Relaxed surfaces of SrBiO3 (P21/c)

Miller indices refer to the conventional cell with roughly a = 5.9 Å, b = 6.1 Å, c = 10.4 Å, beta = 124.9°. A slab's termination, or an adsorbate's site, needn't be the most stable one. Unless it was free, the lattice is the bulk crystal's, which may come from another functional.

A (10-1) slab (8 Bi, 24 O and 8 Sr atoms), relaxed in r2SCAN:
40
Lattice="6.1284 0 0 0 8.4951 0 0 0 26.8565" pbc="T T F"
O 5.376 8.387 8.074
O 5.142 4.277 8.308
O 2.92 2.196 8.461
Sr 0.312 2.071 8.655
Bi 3.461 8.489 8.771
Sr 0.326 6.334 8.964
Bi 3.295 4.155 9.134
O 2.925 6.239 9.235
O 1.353 3.99 9.961
O 1.122 0.434 10.362
O 4.126 0.312 10.781
O 3.957 3.913 11.063
O 5.801 6.439 11.302
Sr 2.598 1.98 11.859
Bi 5.997 8.479 11.92
Bi 5.978 4.236 11.968
Sr 3.208 6.38 11.956
O 0.033 2.001 12.57
O 1.661 8.014 13.111
O 1.686 4.775 13.342
O 4.75 7.972 13.514
O 4.725 4.733 13.746
O 3.098 2.251 14.286
Bi 2.914 0.017 14.888
Bi 2.933 4.268 14.937
Sr 0.144 6.367 14.9
Sr 5.662 2.272 14.997
O 2.737 6.308 15.555
O 0.893 0.339 15.793
O 1.062 3.94 16.076
O 4.186 3.818 16.495
O 4.418 0.263 16.896
O 5.989 6.508 17.621
Bi 0.231 0.097 17.722
Sr 3.39 6.414 17.892
Bi 0.397 4.259 18.086
Sr 3.377 2.182 18.202
O 5.984 2.056 18.395
O 2.078 8.471 18.548
O 2.312 4.36 18.782
